Relaxed structures from a DFT study of Fe on Mo's site in free-standing monolayer 2H-MoS2

They can include metastable forms and reference structures, such as a clean host or a free molecule. Learned potentials proposed many of the starting structures, and made any amorphous part.

A slab (FeMo80S162, charge +1, net moment 1 μB), relaxed in r2SCAN+rVV10:
243
Lattice="28.5506 0 0 -14.2753 24.7256 0 0 0 19" pbc="T T F"
S 3.157 1.831 7.943
S 6.334 1.833 7.946
S 9.511 1.833 7.946
S 12.687 1.832 7.946
S 15.864 1.832 7.946
S 19.04 1.832 7.946
S 22.217 1.833 7.946
S 25.393 1.831 7.943
S -1.584 4.596 7.943
S 1.584 4.596 7.943
S 4.757 4.58 7.945
S 7.929 4.578 7.946
S 11.102 4.577 7.946
S 14.275 4.577 7.946
S 17.449 4.577 7.946
S 20.622 4.578 7.946
S 23.793 4.58 7.945
S -3.175 7.331 7.946
S 0 7.338 7.945
S 3.175 7.331 7.946
S 6.346 7.326 7.946
S 9.517 7.324 7.946
S 12.689 7.323 7.946
S 15.862 7.323 7.946
S 19.034 7.324 7.946
S 22.205 7.326 7.946
S -4.76 10.075 7.946
S -1.587 10.078 7.946
S 1.587 10.078 7.946
S 4.76 10.075 7.946
S 7.931 10.072 7.946
S 11.103 10.069 7.946
S 14.275 10.068 7.946
S 17.448 10.069 7.946
S 20.619 10.072 7.946
S -6.346 12.821 7.946
S -3.174 12.824 7.946
S 0 12.825 7.946
S 3.174 12.824 7.946
S 6.346 12.821 7.946
S 9.517 12.816 7.946
S 12.689 12.813 7.946
S 15.862 12.813 7.946
S 19.034 12.816 7.946
S -7.933 15.567 7.946
S -4.761 15.571 7.946
S -1.587 15.572 7.947
S 1.587 15.572 7.947
S 4.761 15.571 7.946
S 7.933 15.567 7.946
S 11.102 15.559 7.945
S 14.275 15.556 7.945
S 17.449 15.559 7.945
S -9.523 18.313 7.946
S -6.351 18.318 7.947
S -3.176 18.32 7.947
S 0 18.32 7.947
S 3.176 18.32 7.947
S 6.351 18.318 7.947
S 9.523 18.313 7.946
S 12.686 18.297 7.944
S 15.864 18.297 7.944
S 14.275 21.025 7.933
S -11.116 21.062 7.936
S -7.944 21.066 7.948
S -4.768 21.066 7.947
S -1.589 21.067 7.947
S 1.589 21.067 7.947
S 4.768 21.069 7.947
S 7.944 21.066 7.948
S 11.116 21.063 7.936
S -9.551 23.809 7.945
S -6.363 23.815 7.948
S -3.18 23.813 7.947
S 0 23.813 7.947
S 3.18 23.813 7.947
S 6.363 23.815 7.948
S 9.551 23.81 7.945
S 0 1.82 7.994
S -12.809 23.854 8.03
S 12.809 23.854 8.03
Mo 3.145 0 9.501
Mo 6.319 0.004 9.502
Mo 9.505 0.002 9.502
Mo 12.686 0.002 9.502
Mo 15.865 0.002 9.502
Mo 19.046 0.004 9.502
Mo 22.232 0.004 9.502
Mo 25.406 0 9.501
Fe 0 0.124 9.5
Mo 4.747 2.749 9.502
Mo 7.923 2.747 9.502
Mo 11.099 2.747 9.502
Mo 14.275 2.747 9.502
Mo 17.452 2.747 9.502
Mo 20.627 2.747 9.502
Mo 23.804 2.748 9.502
Mo -1.58 2.772 9.502
Mo 1.58 2.772 9.502
Mo -3.175 5.498 9.502
Mo 0 5.508 9.502
Mo 3.175 5.498 9.502
Mo 6.343 5.494 9.502
Mo 9.515 5.493 9.502
Mo 12.689 5.492 9.502
Mo 15.862 5.492 9.502
Mo 19.035 5.492 9.502
Mo 22.208 5.494 9.502
Mo -4.761 8.244 9.502
Mo -1.587 8.246 9.502
Mo 1.587 8.246 9.502
Mo 4.761 8.244 9.502
Mo 7.931 8.24 9.502
Mo 11.103 8.238 9.502
Mo 14.275 8.238 9.502
Mo 17.448 8.238 9.502
Mo 20.619 8.24 9.502
Mo -6.346 10.989 9.502
Mo -3.174 10.992 9.502
Mo 0 10.992 9.502
Mo 3.174 10.992 9.502
Mo 6.346 10.989 9.502
Mo 9.517 10.985 9.502
Mo 12.689 10.983 9.502
Mo 15.862 10.983 9.502
Mo 19.033 10.985 9.502
Mo -7.932 13.735 9.502
Mo -4.76 13.738 9.502
Mo -1.587 13.74 9.502
Mo 1.587 13.74 9.502
Mo 4.76 13.738 9.502
Mo 7.932 13.735 9.502
Mo 11.103 13.729 9.502
Mo 14.275 13.727 9.502
Mo 17.448 13.729 9.502
Mo -6.349 16.486 9.502
Mo -3.175 16.487 9.502
Mo 0 16.488 9.502
Mo 3.175 16.487 9.502
Mo 6.349 16.486 9.502
Mo 9.52 16.481 9.502
Mo 12.688 16.471 9.502
Mo 15.862 16.471 9.502
Mo 19.031 16.481 9.502
Mo -7.941 19.232 9.502
Mo -4.765 19.235 9.502
Mo -1.589 19.235 9.502
Mo 1.589 19.235 9.502
Mo 4.765 19.235 9.502
Mo 7.941 19.232 9.502
Mo 11.109 19.229 9.501
Mo 14.275 19.206 9.5
Mo 17.441 19.229 9.501
Mo 12.714 21.932 9.5
Mo 15.836 21.932 9.5
Mo -9.54 21.981 9.501
Mo -6.358 21.983 9.502
Mo -3.179 21.982 9.502
Mo 0 21.982 9.502
Mo 3.179 21.982 9.502
Mo 6.358 21.983 9.502
Mo 9.54 21.981 9.501
S 0 1.818 11.008
S -12.81 23.853 10.971
S 12.811 23.853 10.971
S 3.157 1.83 11.06
S 6.333 1.833 11.058
S 9.511 1.833 11.057
S 12.687 1.832 11.057
S 15.864 1.832 11.057
S 19.04 1.832 11.058
S 22.217 1.833 11.058
S 25.394 1.831 11.06
S -1.584 4.596 11.062
S 1.584 4.596 11.061
S 4.758 4.58 11.059
S 7.929 4.578 11.058
S 11.102 4.577 11.058
S 14.275 4.577 11.058
S 17.449 4.577 11.058
S 20.622 4.578 11.058
S 23.793 4.58 11.059
S -3.175 7.331 11.058
S 0 7.338 11.059
S 3.175 7.331 11.058
S 6.346 7.326 11.058
S 9.517 7.324 11.058
S 12.689 7.323 11.058
S 15.862 7.323 11.058
S 19.034 7.324 11.058
S 22.205 7.326 11.058
S -4.76 10.075 11.058
S -1.587 10.078 11.058
S 1.587 10.078 11.058
S 4.76 10.075 11.058
S 7.931 10.072 11.058
S 11.103 10.069 11.058
S 14.275 10.068 11.058
S 17.448 10.069 11.058
S 20.619 10.072 11.058
S -6.346 12.821 11.058
S -3.174 12.824 11.058
S 0 12.825 11.057
S 3.174 12.824 11.058
S 6.346 12.821 11.058
S 9.517 12.816 11.058
S 12.689 12.813 11.058
S 15.862 12.813 11.058
S 19.034 12.816 11.058
S -7.933 15.567 11.058
S -4.761 15.571 11.057
S -1.587 15.572 11.057
S 1.587 15.572 11.057
S 4.761 15.571 11.057
S 7.933 15.567 11.058
S 11.102 15.559 11.059
S 14.275 15.556 11.058
S 17.449 15.559 11.059
S -9.523 18.314 11.058
S -6.351 18.318 11.057
S -3.176 18.32 11.057
S 0 18.32 11.057
S 3.176 18.32 11.057
S 6.351 18.318 11.057
S 9.523 18.313 11.057
S 12.687 18.298 11.058
S 15.864 18.298 11.058
S 14.275 21.025 11.067
S -11.116 21.063 11.065
S -7.945 21.066 11.055
S -4.768 21.066 11.057
S -1.589 21.067 11.057
S 1.589 21.067 11.057
S 4.768 21.069 11.057
S 7.945 21.066 11.055
S 11.117 21.063 11.065
S -9.551 23.809 11.057
S -6.363 23.815 11.056
S -3.18 23.813 11.057
S 0 23.813 11.057
S 3.18 23.813 11.057
S 6.363 23.815 11.056
S 9.552 23.809 11.058

A slab (FeMo35S72, net moment 2 μB), relaxed in rev-vdW-DF2:
108
Lattice="19.0201 0 0 -9.5101 16.4719 0 0 0 19" pbc="T T F"
S 3.185 1.843 7.926
S 6.346 1.829 7.934
S 9.514 1.828 7.932
S 12.688 1.827 7.931
S 15.866 1.821 7.932
S -1.574 4.576 7.927
S 1.587 4.581 7.924
S 4.76 4.581 7.933
S 7.929 4.574 7.933
S 11.101 4.572 7.932
S 14.272 4.571 7.932
S -3.169 7.32 7.933
S 0 7.324 7.933
S 3.17 7.322 7.932
S 6.341 7.32 7.932
S 9.513 7.318 7.933
S 12.684 7.318 7.932
S -4.761 10.072 7.933
S -1.59 10.069 7.932
S 1.582 10.067 7.932
S 4.754 10.065 7.931
S 7.923 10.059 7.932
S 11.099 10.061 7.933
S -6.356 12.829 7.926
S -3.181 12.818 7.936
S -0.005 12.813 7.932
S 3.167 12.809 7.932
S 6.336 12.807 7.923
S 9.507 12.792 7.924
S 4.76 15.547 7.926
S -4.778 15.561 7.926
S -1.593 15.559 7.933
S 1.586 15.556 7.932
S 0.011 1.775 7.994
S -8.067 15.639 8.039
S 7.978 15.575 7.994
Mo 3.178 0.032 9.502
Mo 9.509 0 9.499
Fe 18.915 0.061 9.501
Mo 7.931 2.744 9.5
Mo 11.102 2.741 9.499
Mo 14.275 2.74 9.498
Mo -1.573 2.756 9.499
Mo 1.629 2.766 9.501
Mo 4.766 2.751 9.501
Mo -3.163 5.486 9.499
Mo 0.004 5.492 9.5
Mo 3.169 5.494 9.501
Mo 6.344 5.492 9.501
Mo 9.515 5.488 9.5
Mo 12.687 5.487 9.499
Mo -4.755 8.237 9.5
Mo -1.586 8.238 9.5
Mo 1.586 8.238 9.5
Mo 4.755 8.236 9.5
Mo 7.926 8.232 9.5
Mo 11.099 8.232 9.5
Mo -6.344 10.992 9.5
Mo -3.176 10.985 9.5
Mo -0.004 10.983 9.499
Mo 3.169 10.98 9.499
Mo 6.337 10.98 9.5
Mo 9.51 10.969 9.5
Mo -4.773 13.737 9.5
Mo -1.591 13.73 9.5
Mo 1.582 13.726 9.499
Mo 4.756 13.722 9.499
Mo 7.929 13.678 9.5
Mo 11.07 13.703 9.501
Mo -3.181 16.47 9.501
Mo 3.177 16.468 9.498
Mo 6.336 16.456 9.498
S 0.01 1.775 11.006
S -8.068 15.639 10.963
S 7.978 15.576 11.005
S 3.185 1.843 11.077
S 6.347 1.829 11.068
S 9.515 1.828 11.068
S 12.688 1.826 11.066
S 15.865 1.821 11.065
S -1.574 4.576 11.072
S 1.586 4.581 11.077
S 4.76 4.582 11.069
S 7.93 4.574 11.068
S 11.101 4.572 11.067
S 14.272 4.57 11.066
S -3.169 7.32 11.066
S 0 7.324 11.067
S 3.17 7.323 11.069
S 6.341 7.32 11.069
S 9.513 7.318 11.067
S 12.684 7.317 11.068
S -4.76 10.071 11.067
S -1.589 10.069 11.067
S 1.583 10.068 11.067
S 4.754 10.065 11.068
S 7.922 10.059 11.068
S 11.099 10.061 11.067
S -6.355 12.829 11.075
S -3.181 12.818 11.064
S -0.005 12.814 11.067
S 3.167 12.81 11.066
S 6.335 12.808 11.076
S 9.506 12.792 11.076
S 4.76 15.547 11.071
S -4.777 15.561 11.076
S -1.592 15.559 11.067
S 1.586 15.556 11.066

A slab (FeMo80S162, net moment 2 μB), relaxed in r2SCAN+rVV10:
243
Lattice="28.5506 0 0 -14.2753 24.7256 0 0 0 19" pbc="T T F"
S 3.19 1.848 7.938
S 6.35 1.833 7.946
S 9.518 1.832 7.944
S 12.691 1.831 7.944
S 15.865 1.831 7.944
S 19.039 1.83 7.944
S 22.217 1.827 7.944
S 25.4 1.819 7.946
S -1.571 4.581 7.94
S 1.593 4.591 7.935
S 4.766 4.59 7.945
S 7.934 4.581 7.945
S 11.106 4.579 7.944
S 14.279 4.578 7.944
S 17.452 4.577 7.944
S 20.627 4.575 7.945
S 23.802 4.572 7.944
S -3.168 7.323 7.945
S 0.004 7.332 7.945
S 3.177 7.333 7.944
S 6.349 7.331 7.944
S 9.52 7.327 7.944
S 12.692 7.325 7.944
S 15.865 7.324 7.944
S 19.038 7.323 7.944
S 22.211 7.322 7.944
S -4.757 10.072 7.945
S -1.586 10.075 7.944
S 1.587 10.078 7.944
S 4.76 10.078 7.944
S 7.932 10.075 7.944
S 11.105 10.072 7.944
S 14.278 10.071 7.944
S 17.45 10.071 7.944
S 20.622 10.071 7.944
S -6.345 12.821 7.944
S -3.174 12.822 7.944
S -0.002 12.823 7.944
S 3.171 12.823 7.944
S 6.344 12.821 7.944
S 9.516 12.819 7.944
S 12.69 12.818 7.944
S 15.863 12.818 7.944
S 19.035 12.82 7.944
S -7.934 15.571 7.945
S -4.762 15.571 7.944
S -1.589 15.57 7.944
S 1.583 15.57 7.944
S 4.756 15.568 7.944
S 7.928 15.565 7.944
S 11.1 15.562 7.944
S 14.275 15.564 7.944
S 17.448 15.567 7.944
S -9.526 18.323 7.945
S -6.352 18.32 7.945
S -3.178 18.318 7.945
S -0.004 18.317 7.944
S 3.17 18.315 7.944
S 6.342 18.312 7.944
S 9.513 18.308 7.943
S 12.683 18.303 7.944
S 15.863 18.31 7.945
S 14.269 21.039 7.937
S -11.124 21.083 7.939
S -7.946 21.071 7.948
S -4.766 21.066 7.945
S -1.59 21.064 7.944
S 1.584 21.063 7.944
S 4.757 21.061 7.944
S 7.928 21.056 7.944
S 11.096 21.051 7.934
S -9.544 23.818 7.939
S -6.356 23.813 7.945
S -3.177 23.811 7.945
S -0.001 23.81 7.944
S 3.174 23.809 7.945
S 6.349 23.808 7.944
S 9.522 23.796 7.939
S 0.017 1.783 8.008
S 12.74 23.82 8.008
S -12.832 23.893 8.047
Mo 3.177 0.038 9.502
Mo 6.331 0 9.501
Mo 9.511 0.001 9.5
Mo 12.688 0 9.5
Mo 15.863 -0.001 9.5
Mo 19.038 -0.001 9.5
Fe 28.445 0.062 9.501
Mo 7.935 2.749 9.5
Mo 11.105 2.747 9.5
Mo 14.278 2.746 9.5
Mo 17.453 2.745 9.5
Mo 20.628 2.743 9.499
Mo 23.805 2.74 9.498
Mo -1.565 2.762 9.499
Mo 1.635 2.777 9.501
Mo 4.77 2.758 9.502
Mo -3.164 5.489 9.499
Mo 0.008 5.499 9.5
Mo 3.175 5.504 9.501
Mo 6.35 5.501 9.5
Mo 9.52 5.496 9.5
Mo 12.693 5.494 9.5
Mo 15.866 5.493 9.5
Mo 19.039 5.491 9.5
Mo 22.214 5.49 9.499
Mo -4.755 8.239 9.5
Mo -1.584 8.244 9.5
Mo 1.59 8.247 9.5
Mo 4.762 8.247 9.5
Mo 7.934 8.245 9.5
Mo 11.106 8.241 9.5
Mo 14.279 8.24 9.5
Mo 17.451 8.239 9.5
Mo 20.624 8.239 9.5
Mo -6.343 10.988 9.5
Mo -3.172 10.99 9.5
Mo 0 10.992 9.5
Mo 3.173 10.993 9.5
Mo 6.346 10.991 9.5
Mo 9.518 10.988 9.5
Mo 12.691 10.987 9.5
Mo 15.864 10.987 9.5
Mo 19.036 10.987 9.5
Mo -7.932 13.738 9.5
Mo -4.76 13.738 9.5
Mo -1.588 13.738 9.5
Mo 1.585 13.738 9.5
Mo 4.757 13.737 9.5
Mo 7.93 13.735 9.5
Mo 11.102 13.732 9.5
Mo 14.276 13.733 9.5
Mo 17.449 13.735 9.5
Mo -9.521 16.488 9.5
Mo -6.349 16.487 9.5
Mo -3.176 16.486 9.5
Mo -0.003 16.485 9.5
Mo 3.17 16.484 9.5
Mo 6.342 16.481 9.5
Mo 9.514 16.478 9.5
Mo 12.686 16.475 9.5
Mo 15.862 16.479 9.5
Mo -11.111 19.243 9.5
Mo -7.94 19.236 9.5
Mo -4.765 19.235 9.5
Mo -1.59 19.233 9.5
Mo 1.584 19.232 9.5
Mo 4.757 19.23 9.5
Mo 7.928 19.225 9.5
Mo 11.096 19.224 9.5
Mo 14.272 19.216 9.5
Mo 12.688 21.921 9.5
Mo -9.54 21.992 9.5
Mo -6.354 21.983 9.5
Mo -3.178 21.98 9.5
Mo -0.002 21.979 9.5
Mo 3.172 21.978 9.5
Mo 6.344 21.976 9.499
Mo 9.517 21.969 9.499
Mo 15.829 21.955 9.501
Mo 7.94 24.721 9.498
Mo 11.1 24.7 9.498
S 0.016 1.782 10.993
S 12.74 23.821 10.991
S -12.832 23.893 10.956
S 3.189 1.849 11.065
S 6.35 1.833 11.056
S 9.518 1.832 11.056
S 12.691 1.831 11.055
S 15.865 1.831 11.055
S 19.04 1.83 11.055
S 22.217 1.827 11.054
S 25.4 1.819 11.051
S -1.572 4.58 11.059
S 1.592 4.591 11.066
S 4.766 4.59 11.057
S 7.935 4.581 11.056
S 11.106 4.579 11.055
S 14.279 4.578 11.055
S 17.452 4.577 11.055
S 20.627 4.575 11.055
S 23.802 4.571 11.054
S -3.168 7.323 11.054
S 0.004 7.332 11.055
S 3.176 7.334 11.057
S 6.349 7.331 11.056
S 9.52 7.327 11.055
S 12.692 7.325 11.055
S 15.865 7.324 11.055
S 19.038 7.323 11.055
S 22.211 7.322 11.055
S -4.757 10.072 11.055
S -1.586 10.075 11.055
S 1.587 10.078 11.056
S 4.76 10.078 11.056
S 7.932 10.075 11.056
S 11.105 10.072 11.055
S 14.278 10.071 11.055
S 17.45 10.071 11.055
S 20.622 10.071 11.055
S -6.345 12.821 11.055
S -3.174 12.822 11.055
S -0.002 12.823 11.055
S 3.171 12.823 11.056
S 6.344 12.821 11.056
S 9.516 12.819 11.056
S 12.69 12.818 11.055
S 15.863 12.818 11.055
S 19.035 12.82 11.055
S -7.934 15.571 11.055
S -4.762 15.571 11.055
S -1.589 15.57 11.055
S 1.583 15.57 11.055
S 4.756 15.568 11.056
S 7.928 15.565 11.056
S 11.1 15.562 11.056
S 14.275 15.564 11.055
S 17.448 15.567 11.056
S -9.526 18.323 11.055
S -6.352 18.32 11.055
S -3.178 18.318 11.055
S -0.004 18.317 11.055
S 3.17 18.315 11.055
S 6.342 18.312 11.056
S 9.513 18.308 11.056
S 12.683 18.304 11.056
S 15.863 18.31 11.055
S 14.268 21.039 11.064
S -11.124 21.082 11.062
S -7.945 21.071 11.052
S -4.766 21.066 11.055
S -1.59 21.064 11.055
S 1.584 21.063 11.055
S 4.757 21.061 11.055
S 7.928 21.056 11.054
S 11.095 21.051 11.065
S -9.543 23.817 11.063
S -6.355 23.813 11.055
S -3.177 23.811 11.055
S -0.001 23.81 11.055
S 3.174 23.809 11.055
S 6.35 23.808 11.054
S 9.522 23.796 11.058

A slab (FeMo35S72, charge -1, net moment 3 μB), relaxed in rev-vdW-DF2:
108
Lattice="19.0201 0 0 -9.5101 16.4719 0 0 0 19" pbc="T T F"
S 3.174 1.835 7.934
S 6.341 1.828 7.937
S 9.509 1.83 7.933
S 12.678 1.829 7.93
S 15.849 1.835 7.926
S -1.579 4.568 7.93
S 1.582 4.567 7.934
S 4.753 4.578 7.939
S 7.923 4.576 7.937
S 11.095 4.577 7.933
S 14.267 4.579 7.932
S -3.166 7.321 7.932
S 0.001 7.318 7.936
S 3.167 7.319 7.936
S 6.338 7.323 7.937
S 9.509 7.325 7.936
S 12.681 7.325 7.933
S -4.753 10.068 7.934
S -1.584 10.065 7.933
S 1.583 10.064 7.933
S 4.753 10.066 7.934
S 7.925 10.072 7.935
S 11.095 10.074 7.935
S -6.329 12.815 7.929
S -3.166 12.81 7.934
S -0.001 12.809 7.931
S 3.164 12.809 7.931
S 6.33 12.813 7.926
S 9.511 12.828 7.94
S -4.749 15.553 7.928
S -1.584 15.555 7.932
S 1.582 15.554 7.929
S 4.749 15.552 7.921
S 0.002 1.762 7.976
S -7.95 15.577 7.978
S 7.952 15.575 7.974
Mo 3.206 0.017 9.504
Mo 15.815 0.017 9.496
Mo 1.602 2.743 9.503
Mo 4.759 2.747 9.505
Mo 7.926 2.744 9.503
Mo 11.095 2.744 9.498
Mo 14.262 2.747 9.496
Mo 17.419 2.743 9.498
Mo -3.164 5.493 9.499
Mo 0 5.486 9.502
Mo 3.164 5.493 9.505
Mo 6.339 5.494 9.504
Mo 9.51 5.492 9.501
Mo 12.681 5.494 9.499
Mo -4.752 8.237 9.5
Mo -1.584 8.237 9.501
Mo 1.584 8.237 9.503
Mo 4.752 8.237 9.503
Mo 7.924 8.241 9.502
Mo 11.096 8.241 9.501
Mo -6.337 10.986 9.502
Mo -3.166 10.981 9.501
Mo 0 10.98 9.5
Mo 3.166 10.981 9.5
Mo 6.336 10.985 9.5
Mo 9.51 10.989 9.501
Mo -7.897 13.729 9.502
Mo -4.748 13.725 9.503
Mo -1.582 13.725 9.501
Mo 1.582 13.725 9.498
Mo 4.748 13.725 9.497
Mo 7.897 13.729 9.499
Fe 9.509 16.225 9.501
Mo -3.166 16.465 9.503
Mo 0 16.469 9.499
Mo 3.167 16.465 9.496
S -0.002 1.758 11.022
S -7.95 15.575 11.028
S 7.949 15.575 11.024
S 3.172 1.835 11.075
S 6.343 1.828 11.07
S 9.512 1.829 11.067
S 12.679 1.827 11.063
S 15.847 1.834 11.067
S -1.582 4.566 11.069
S 1.579 4.567 11.073
S 4.753 4.578 11.071
S 7.926 4.576 11.069
S 11.097 4.576 11.065
S 14.267 4.577 11.064
S -3.167 7.319 11.068
S -0.001 7.318 11.068
S 3.166 7.321 11.072
S 6.339 7.324 11.07
S 9.511 7.325 11.068
S 12.682 7.323 11.067
S -4.753 10.067 11.068
S -1.583 10.065 11.069
S 1.583 10.066 11.069
S 4.752 10.069 11.068
S 7.924 10.074 11.068
S 11.095 10.073 11.068
S -6.33 12.814 11.075
S -3.164 12.81 11.069
S 0.001 12.81 11.068
S 3.165 12.811 11.066
S 6.329 12.815 11.072
S 9.509 12.828 11.062
S -4.748 15.552 11.079
S -1.581 15.554 11.07
S 1.584 15.555 11.066
S 4.749 15.553 11.071

A slab (FeMo80S162, charge -1, net moment 3 μB), relaxed in r2SCAN+rVV10:
243
Lattice="28.5506 0 0 -14.2753 24.7256 0 0 0 19" pbc="T T F"
S 3.176 1.837 7.942
S 6.349 1.828 7.945
S 9.52 1.83 7.945
S 12.69 1.83 7.946
S 15.861 1.83 7.946
S 19.031 1.829 7.946
S 22.202 1.828 7.947
S 25.375 1.836 7.944
S -1.583 4.572 7.946
S 1.582 4.572 7.945
S 4.756 4.58 7.947
S 7.93 4.578 7.946
S 11.103 4.578 7.946
S 14.275 4.579 7.946
S 17.448 4.578 7.947
S 20.621 4.578 7.947
S 23.795 4.58 7.948
S -3.169 7.325 7.946
S 0 7.325 7.948
S 3.168 7.326 7.945
S 6.342 7.326 7.946
S 9.515 7.326 7.946
S 12.689 7.327 7.946
S 15.862 7.327 7.946
S 19.036 7.326 7.947
S 22.209 7.326 7.947
S -4.756 10.073 7.946
S -1.585 10.074 7.946
S 1.585 10.075 7.945
S 4.756 10.074 7.946
S 7.929 10.074 7.946
S 11.102 10.075 7.946
S 14.275 10.075 7.946
S 17.448 10.075 7.946
S 20.622 10.074 7.946
S -6.343 12.821 7.946
S -3.171 12.821 7.946
S 0 12.821 7.945
S 3.171 12.821 7.945
S 6.343 12.821 7.946
S 9.516 12.823 7.946
S 12.689 12.824 7.946
S 15.862 12.824 7.946
S 19.035 12.823 7.946
S -7.929 15.569 7.946
S -4.756 15.567 7.945
S -1.585 15.567 7.945
S 1.585 15.567 7.945
S 4.756 15.567 7.946
S 7.928 15.569 7.946
S 11.103 15.572 7.947
S 14.275 15.575 7.947
S 17.448 15.572 7.946
S -9.513 18.316 7.946
S -6.339 18.313 7.945
S -3.169 18.313 7.945
S 0 18.313 7.945
S 3.169 18.313 7.945
S 6.339 18.313 7.945
S 9.512 18.316 7.947
S 12.689 18.324 7.947
S 15.861 18.324 7.947
S -11.087 21.064 7.939
S -7.92 21.059 7.944
S -4.751 21.06 7.944
S -1.584 21.06 7.945
S 1.584 21.06 7.945
S 4.752 21.059 7.945
S 7.92 21.059 7.945
S 11.086 21.064 7.941
S -9.503 23.805 7.935
S -6.336 23.807 7.943
S -3.168 23.807 7.945
S 0 23.808 7.945
S 3.168 23.807 7.946
S 6.337 23.807 7.944
S 9.503 23.805 7.937
S 0 1.778 7.978
S 14.275 21.083 7.954
S -12.707 23.827 7.989
S 12.706 23.827 7.99
Mo 3.216 0.015 9.5
Mo 12.691 -0.002 9.501
Mo 15.86 -0.002 9.501
Mo 25.336 0.015 9.501
Mo 1.604 2.744 9.5
Mo 4.764 2.747 9.5
Mo 7.934 2.745 9.5
Mo 11.105 2.746 9.501
Mo 14.275 2.746 9.501
Mo 17.446 2.746 9.502
Mo 20.617 2.745 9.502
Mo 23.788 2.747 9.502
Mo 26.947 2.744 9.501
Mo -3.166 5.497 9.503
Mo 0 5.491 9.502
Mo 3.166 5.497 9.501
Mo 6.344 5.495 9.501
Mo 9.516 5.494 9.501
Mo 12.689 5.495 9.501
Mo 15.862 5.495 9.501
Mo 19.034 5.494 9.502
Mo 22.207 5.495 9.502
Mo -4.755 8.243 9.502
Mo -1.585 8.244 9.502
Mo 1.585 8.244 9.502
Mo 4.755 8.243 9.501
Mo 7.929 8.243 9.501
Mo 11.102 8.243 9.501
Mo 14.275 8.243 9.501
Mo 17.448 8.243 9.501
Mo 20.622 8.243 9.502
Mo -6.343 10.99 9.501
Mo -3.171 10.991 9.501
Mo 0 10.991 9.501
Mo 3.171 10.991 9.501
Mo 6.343 10.99 9.501
Mo 9.516 10.991 9.501
Mo 12.689 10.992 9.501
Mo 15.862 10.992 9.501
Mo 19.035 10.991 9.501
Mo -7.929 13.737 9.501
Mo -4.757 13.737 9.501
Mo -1.586 13.737 9.501
Mo 1.585 13.737 9.501
Mo 4.757 13.737 9.501
Mo 7.929 13.737 9.501
Mo 11.103 13.74 9.501
Mo 14.275 13.741 9.501
Mo 17.448 13.74 9.501
Mo -9.514 16.485 9.502
Mo -6.341 16.483 9.501
Mo -3.17 16.483 9.501
Mo 0 16.483 9.501
Mo 3.17 16.483 9.501
Mo 6.341 16.483 9.501
Mo 9.514 16.485 9.502
Mo 12.688 16.49 9.502
Mo 15.862 16.49 9.502
Mo -11.098 19.234 9.501
Mo -7.923 19.229 9.501
Mo -4.753 19.229 9.501
Mo -1.584 19.229 9.501
Mo 1.584 19.229 9.501
Mo 4.753 19.228 9.502
Mo 7.923 19.229 9.501
Mo 11.098 19.234 9.502
Mo 14.275 19.24 9.502
Mo -12.651 21.981 9.501
Mo -9.503 21.976 9.499
Mo -6.334 21.976 9.499
Mo -3.167 21.976 9.501
Mo 0 21.976 9.501
Mo 3.167 21.976 9.502
Mo 6.335 21.976 9.501
Mo 9.503 21.976 9.501
Mo 12.651 21.981 9.501
Fe 14.274 24.497 9.502
Mo -7.921 24.717 9.499
Mo -4.752 24.723 9.5
Mo 4.752 24.722 9.501
Mo 7.921 24.718 9.501
S 0.001 1.773 11.021
S 14.275 21.083 11.049
S -12.705 23.826 11.012
S 12.706 23.826 11.013
S 3.176 1.836 11.057
S 6.35 1.827 11.054
S 9.519 1.829 11.056
S 12.69 1.83 11.057
S 15.86 1.83 11.057
S 19.032 1.829 11.057
S 22.202 1.827 11.056
S 25.376 1.836 11.059
S -1.582 4.57 11.058
S 1.583 4.57 11.058
S 4.756 4.579 11.055
S 7.93 4.577 11.055
S 11.102 4.578 11.056
S 14.275 4.579 11.056
S 17.448 4.578 11.057
S 20.621 4.577 11.057
S 23.795 4.579 11.057
S -3.168 7.326 11.058
S 0 7.325 11.056
S 3.169 7.325 11.058
S 6.342 7.326 11.056
S 9.515 7.326 11.056
S 12.689 7.327 11.056
S 15.862 7.327 11.056
S 19.035 7.326 11.056
S 22.209 7.326 11.057
S -4.756 10.074 11.057
S -1.585 10.075 11.057
S 1.585 10.074 11.057
S 4.756 10.073 11.056
S 7.929 10.074 11.056
S 11.102 10.075 11.056
S 14.275 10.075 11.056
S 17.448 10.075 11.056
S 20.621 10.074 11.057
S -6.343 12.821 11.057
S -3.171 12.821 11.057
S 0 12.821 11.057
S 3.171 12.821 11.057
S 6.343 12.821 11.057
S 9.516 12.823 11.056
S 12.689 12.824 11.056
S 15.862 12.824 11.056
S 19.034 12.823 11.056
S -7.928 15.569 11.057
S -4.756 15.567 11.057
S -1.585 15.567 11.057
S 1.585 15.567 11.057
S 4.756 15.567 11.057
S 7.929 15.569 11.057
S 11.103 15.572 11.057
S 14.275 15.574 11.056
S 17.448 15.573 11.057
S -9.512 18.317 11.056
S -6.339 18.314 11.057
S -3.169 18.313 11.057
S 0 18.313 11.057
S 3.169 18.313 11.058
S 6.339 18.314 11.058
S 9.512 18.316 11.056
S 12.689 18.324 11.057
S 15.861 18.325 11.056
S -11.086 21.065 11.061
S -7.919 21.06 11.055
S -4.752 21.06 11.057
S -1.584 21.06 11.057
S 1.584 21.06 11.058
S 4.752 21.059 11.058
S 7.919 21.06 11.057
S 11.086 21.064 11.062
S -9.502 23.805 11.064
S -6.336 23.807 11.056
S -3.168 23.807 11.057
S 0 23.808 11.057
S 3.168 23.807 11.058
S 6.336 23.807 11.057
S 9.503 23.805 11.065
